Relaxed surfaces of UH3CPO5 (P-1)

Miller indices refer to the conventional cell with roughly a = 6.3 Å, b = 6.7 Å, c = 7.1 Å, alpha = 90.6°, beta = 100.6°, gamma = 97.6°. A slab's termination, or an adsorbate's site, needn't be the most stable one. Unless it was free, the lattice is the bulk crystal's, which may come from another functional.

A (100) slab (4 C, 12 H, 20 O, 4 P and 4 U atoms), relaxed in r2SCAN+rVV10:
44
Lattice="6.6843 0 0 -0.0536 7.1159 0 0 0 27.1066" pbc="T T F"
H 3.91 0.413 7.725
H 5.431 1.33 7.91
H 5.39 6.68 8.054
C 4.863 0.465 8.251
O 3.214 4.279 8.601
O 1.315 0.512 8.871
P 4.547 0.604 9.993
O 5.643 4.213 10.217
O 3.632 1.823 10.258
U 3.361 4.181 10.356
O 3.597 6.541 10.449
O 1.158 2.972 10.529
U 1.434 0.616 10.632
O 5.837 0.668 10.79
O 1.155 5.37 10.759
P 0.251 4.136 11.011
O 3.489 4.099 12.117
O 1.582 0.73 12.385
C 6.637 3.968 12.75
H 5.936 3.153 12.937
H 6.225 4.9 13.137
H 0.899 3.761 13.251
H 2.979 6.811 13.856
H 4.338 5.673 13.969
H 4.68 0.304 14.17
C 3.926 6.605 14.357
O 2.35 2.727 14.721
O 0.39 6.474 14.99
P 3.627 6.437 16.096
O 4.779 2.788 16.317
O 2.723 5.203 16.347
U 2.498 2.841 16.475
O 2.774 0.485 16.577
O 0.281 4.032 16.657
O 0.3 1.634 16.849
U 0.518 6.392 16.751
O 4.92 6.36 16.889
P 6.069 2.853 17.113
O 2.617 2.945 18.235
O 0.665 6.294 18.506
C 5.754 2.992 18.855
H 5.173 3.893 19.053
H 5.185 2.126 19.197
H 0.022 3.044 19.382

A (010) slab (4 C, 12 H, 20 O, 4 P and 4 U atoms), relaxed in r2SCAN+rVV10:
44
Lattice="6.3379 0 0 1.3618 6.9846 0 0 0 27.5678" pbc="T T F"
O 4.384 2.271 7.697
H 4.062 5.618 8.062
U 6.008 1.878 8.275
O 6.519 4.103 8.395
O 6.852 6.632 8.357
O 1.352 1.481 8.639
P 6.206 5.442 9.096
C 4.434 5.66 9.086
H 4.175 6.628 9.512
H 3.957 4.872 9.671
O 5.474 2.024 10.411
O 6.699 5.402 10.553
H 1.978 2.434 11.162
H 1.696 0.68 11.328
C 1.49 1.66 11.757
P 6.081 1.941 11.813
O 4.528 5.884 12.369
O 5.389 0.845 12.643
O 5.776 3.216 12.621
H 1.874 1.695 12.778
U 6.217 5.53 12.761
O 1.555 5.176 13.19
O 3.299 2.518 14.378
U 4.975 2.163 14.806
H 2.98 5.998 14.79
O 5.415 4.477 14.947
O 5.802 6.849 14.925
O 6.663 1.81 15.199
P 5.11 5.752 15.755
C 3.364 6.033 15.81
H 1.796 0.029 16.24
H 2.876 5.26 16.406
O 4.492 2.291 17.015
O 5.717 5.67 17.157
H 0.896 2.822 17.897
H 0.679 1.065 18.056
C 0.42 2.033 18.482
P 4.986 2.252 18.471
O 3.501 6.212 18.929
O 4.34 1.062 19.211
O 4.672 3.591 19.172
U 5.183 5.816 19.293
H 0.791 2.075 19.506
O 6.807 5.422 19.871

A (1-20) slab (8 C, 24 H, 40 O, 8 P and 8 U atoms), relaxed in r2SCAN+rVV10:
88
Lattice="7.1161 0 0 2.4761 13.2353 0 0 0 30.0891" pbc="T T F"
O 2.947 8.38 7.769
U 3.038 6.732 8.403
O 7.867 6.676 8.548
O 5.322 6.884 8.46
O 3.146 5.022 8.826
P 6.562 6.743 9.369
H 6.252 4.389 9.61
H 3.666 10.253 9.747
H 1.898 10.085 9.844
C 6.386 5.227 10.294
O 6.633 7.929 10.35
C 2.819 10.141 10.425
O 3.105 7.425 10.498
O 1.692 3.107 10.892
H 7.279 5.046 10.89
H 5.52 5.292 10.954
H 2.78 10.988 11.112
P 3.019 8.663 11.388
U 1.743 1.463 11.537
O 6.57 1.466 11.635
O 4.021 1.595 11.617
O 6.76 10.355 11.916
O 4.272 12.992 11.989
O 4.254 8.796 12.292
O 1.859 8.531 12.391
P 5.288 1.505 12.492
U 6.613 8.683 12.482
H 2.988 4.732 12.804
H 7.529 12.39 12.789
H 1.244 5.095 12.907
O 6.496 7.016 13.054
O 5.342 2.718 13.446
C 5.196 0.008 13.452
C 2.146 4.884 13.482
O 1.756 2.18 13.629
O 2.894 10.951 13.928
H 8.597 13.105 14.012
H 4.357 0.064 14.149
H 2.36 5.725 14.143
P 1.894 3.441 14.48
U 3.063 9.294 14.522
O 5.432 9.469 14.594
O 7.816 9.13 14.702
O 5.238 5.142 15.038
O 3.242 7.62 15.052
O 7.781 3.632 15.387
O 3.048 3.294 15.495
U 5.417 3.468 15.567
P 6.586 9.321 15.61
H 6.12 7.037 15.946
H 4.123 12.699 15.94
H 9.476 12.893 16.077
O 5.586 1.811 16.161
O 6.724 10.582 16.46
C 6.334 7.878 16.607
O 3.138 10.044 16.643
C 3.284 12.754 16.637
O 1.984 5.746 17.035
H 7.236 7.667 17.182
H 0.951 0.372 17.3
H 5.493 8.031 17.285
U 1.867 4.079 17.607
P 3.192 11.257 17.597
O 6.621 4.231 17.698
O 4.226 3.966 17.797
O 6.684 13.005 18.1
O 1.72 2.407 18.173
O 4.459 11.167 18.472
O 9.027 11.296 18.454
U 6.737 11.299 18.552
P 5.461 4.099 18.701
H 5.701 1.774 18.977
H 2.96 7.47 19.135
H 8.317 7.716 19.199
O 6.788 9.655 19.197
O 5.375 5.337 19.591
C 5.661 2.621 19.665
O 1.847 4.833 19.739
C 2.094 7.535 19.795
H 6.582 2.678 20.245
H 4.814 2.509 20.342
H 2.228 8.373 20.479
P 1.918 6.019 20.72
O 5.334 7.74 21.263
O 7.729 6.086 21.541
O 3.158 5.878 21.629
U 5.442 6.03 21.686
O 5.533 4.382 22.321

A (120) slab (10 C, 30 H, 50 O, 10 P and 10 U atoms), relaxed in r2SCAN+rVV10:
110
Lattice="7.1161 0 0 -2.3754 14.9588 0 0 0 32.7224" pbc="T T F"
H 0.446 0.9 7.572
O 4.067 1.866 7.795
C 0.455 0.701 8.643
H 1.334 0.11 8.897
H 6.676 0.14 8.914
O 1.767 3.007 9.147
U 4.049 3.098 9.064
O 6.335 3.04 9.181
P 0.489 2.244 9.545
O 4.036 4.458 10.189
H -0.504 6.687 10.495
O 2.845 7.762 10.604
O 4.067 1.599 10.681
O 0.506 1.929 11.048
C -0.59 6.49 11.563
H 5.617 5.917 11.746
O -1.655 14.068 11.681
H 0.272 5.907 11.891
O 5.181 8.785 12.029
U 2.895 8.887 11.966
O 0.613 8.845 12.108
P 4.168 1.462 12.2
P -0.655 8.038 12.453
O 5.324 0.512 12.587
H 5.312 3.491 12.649
H 3.544 3.689 12.749
U 0.578 0.483 12.789
O 2.935 0.736 12.77
C 4.382 3.032 12.984
O 2.958 10.141 13.206
O 1.546 12.747 13.162
H -1.251 11.6 13.374
O 2.871 7.289 13.5
O 0.429 1.836 13.91
O -0.695 7.748 13.964
H 4.425 2.879 14.062
U 1.752 14.07 14.311
C -1.44 11.543 14.447
O 4.12 13.787 14.366
O -0.73 4.912 14.454
H 4.816 10.9 14.626
O -0.613 14.113 14.599
H -0.565 11.124 14.947
P 2.824 7.138 15.021
P -1.758 13.178 15.067
O 4.3 0.484 15.41
O 1.638 6.256 15.459
O 4.04 6.342 15.534
H 1.853 9.255 15.494
U -0.716 6.227 15.637
H 3.624 9.282 15.659
H 6.602 2.412 15.812
C 2.725 8.698 15.841
O 2.804 3.412 15.871
O 1.64 12.7 16.139
O -1.902 13.182 16.583
C 6.505 2.225 16.881
O -0.69 7.512 16.852
H 2.627 8.511 16.91
H 5.605 1.642 17.064
U 2.829 4.696 17.085
H 0.261 1.669 17.228
O 5.19 4.582 17.188
O 0.475 4.668 17.264
O 4.93 10.439 17.313
P 6.406 3.786 17.702
P 1.496 12.705 17.656
H 0.304 14.758 17.775
H 4.413 0.023 18.096
O 0.351 11.769 18.123
O 2.843 6.011 18.268
C 1.178 14.339 18.275
U 5.102 11.812 18.412
O 2.734 12.096 18.356
H 4.805 8.045 18.661
O 2.808 3.176 18.758
O 1.684 9.088 18.812
O 6.358 3.635 19.222
H 0.989 14.282 19.348
O 6.271 0.783 19.516
O -1.808 13.136 19.56
C 4.848 7.892 19.739
U 1.535 10.441 19.934
H 5.686 7.234 19.973
O -0.821 10.188 19.952
H 3.917 7.432 20.074
O 3.905 10.411 20.135
P 2.768 2.885 20.27
P 5.061 9.462 20.523
O 1.5 2.079 20.615
O 4.048 2.139 20.693
U 6.335 2.036 20.756
H 1.841 5.016 20.831
H 3.613 5.007 20.976
O 1.393 11.814 21.041
C 2.703 4.434 21.159
O 1.607 8.994 21.674
O 5.163 9.325 22.041
O 6.385 3.161 22.119
H 2.618 4.237 22.228
O 5.193 6.466 22.533
P 1.625 8.679 23.177
O 2.895 7.884 23.541
O 0.347 7.916 23.576
U 5.181 7.826 23.658
H 0.779 10.814 23.826
H 2.553 10.783 23.808
C 1.659 10.222 24.079
O 5.162 9.058 24.927
H 1.668 10.024 25.151

A (10-2) slab (8 C, 24 H, 40 O, 8 P and 8 U atoms), relaxed in r2SCAN+rVV10:
88
Lattice="6.6843 0 0 -1.8527 13.1666 0 0 0 28.7589" pbc="T T F"
H 5.297 3.961 7.613
O 3.439 6.324 8.286
O 0.521 12.899 8.287
H 3.774 3.436 8.379
C 4.733 3.926 8.545
O 2.421 10.631 8.741
O 1.29 4.478 8.816
O 4.843 12.244 9.117
H 0.631 1.995 9.219
P 4.455 5.578 9.158
H 5.298 3.356 9.282
O -0.882 6.274 9.347
U 2.53 12.283 9.338
P -0.498 12.905 9.434
U 1.431 6.107 9.49
O 4.532 0.794 9.869
C 1.069 1.395 10.016
O 1.536 7.747 10.114
H 2.016 1.838 10.323
O 3.665 5.448 10.504
O 0.291 12.133 10.547
H 0.384 1.382 10.866
H 4.681 9.163 11.095
O 2.793 11.54 11.525
O 1.196 5.275 11.648
H 3.043 8.697 11.63
C 3.991 9.139 11.939
O 3.284 2.93 12.026
O 0.424 9.72 12.179
P 3.682 10.775 12.544
O 5.712 4.41 12.634
U 3.435 4.567 12.667
H 4.416 8.538 12.743
U 0.557 11.388 12.748
H -0.433 7.404 12.795
O 4.962 11.529 12.847
P 0.312 5.161 12.923
O 3.555 6.209 13.309
O 0.72 13.045 13.335
C 0.013 6.782 13.57
O 2.754 10.697 13.779
O 1.24 4.38 13.883
H 0.964 7.22 13.876
H 5.598 1.383 14.331
H -0.659 6.729 14.428
H 3.975 0.891 14.883
O 3.699 3.732 14.875
O 0.332 10.582 14.98
C 4.926 1.33 15.189
O 2.366 8.233 15.424
O 1.383 1.902 15.45
P 4.626 2.95 15.836
O 4.808 9.749 15.912
H 5.372 0.708 15.964
U 2.529 9.89 16.011
H -1.33 12.74 16.016
U 1.504 3.545 16.092
O 5.911 3.702 16.125
P -0.596 10.504 16.215
O 2.662 11.559 16.58
O 1.654 5.182 16.733
C -0.905 12.139 16.82
O 3.743 2.836 17.11
H 0.043 12.581 17.129
O 0.293 9.739 17.234
H -1.595 12.115 17.664
H 4.555 6.73 17.893
O 2.795 9.145 18.212
O 1.273 2.663 18.255
H 2.923 6.273 18.436
O 3.403 0.364 18.645
C 3.87 6.717 18.743
O 0.407 7.318 18.89
U 3.507 2.005 19.269
P 3.585 8.374 19.325
O 5.821 1.838 19.412
U 0.556 8.996 19.421
H -0.359 4.756 19.476
H 4.307 6.117 19.54
P 0.484 2.534 19.601
O 4.927 9.035 19.642
O 3.649 3.633 19.943
O 0.665 10.647 20.018
C 0.206 4.186 20.214
H 1.165 4.676 20.38
O 1.5 1.787 20.472
O 2.565 8.379 20.472
H -0.358 4.151 21.146

A (10-1) slab (6 C, 18 H, 30 O, 6 P and 6 U atoms), relaxed in r2SCAN+rVV10:
66
Lattice="6.6843 0 0 -0.9532 8.5228 0 0 0 30.8795" pbc="T T F"
O 3.365 5.812 7.965
O 1.467 8.068 8.231
O 5.8 7.19 8.854
U 3.48 7.204 9.038
H 5.58 3.986 9.142
P 0.452 7.756 9.339
H 3.97 3.25 9.37
H 0.686 1.466 9.698
C 4.922 3.481 9.85
O 4.596 0.114 10.058
H 5.389 2.556 10.189
O 1.25 6.73 10.211
C 1.11 0.683 10.325
O 1.383 3.864 10.35
H 2.056 1.032 10.737
O 3.747 5.734 10.822
H 0.421 0.46 11.141
P 4.616 4.52 11.256
U 1.497 4.966 11.732
O 5.903 4.974 11.915
O 3.678 3.781 12.235
O 3.285 0.838 12.847
O 1.651 6.051 13.114
O 1.241 3.146 13.237
O 5.725 2.048 13.881
U 3.444 2.174 13.989
P 0.329 2.666 14.398
H 4.604 7.105 14.557
H -0.485 4.819 14.949
H 3.021 6.41 14.994
O 1.235 1.621 15.095
O 3.572 3.518 15.129
C 3.97 6.78 15.383
C 0.016 4.02 15.496
O 3.703 0.656 15.785
O 0.413 7.282 15.751
H 0.964 4.39 15.886
H 4.47 5.98 15.93
H 6.066 3.694 16.323
P 3.657 8.133 16.482
U 1.495 0.102 16.891
O 5.898 0.229 16.998
O 2.745 7.654 17.643
O 2.335 4.748 17.765
O 1.654 1.439 18.032
O 0.307 7.018 18.644
O 4.767 5.825 18.964
U 2.489 5.833 19.148
P -0.63 6.28 19.624
H 4.518 1.817 19.739
H 2.883 1.245 20.143
O 0.239 5.065 20.058
O 2.603 6.936 20.529
C 3.829 1.594 20.555
O 2.736 4.07 20.668
H 5.281 8.243 20.691
O 0.343 2.163 20.822
C 5.748 7.318 21.03
H 4.253 0.811 21.182
P 3.534 3.043 21.54
H 0.015 7.55 21.509
H 5.09 6.813 21.737
U 0.505 3.595 21.842
O 4.87 3.61 22.025
O 2.518 2.731 22.649
O 0.621 4.987 22.914
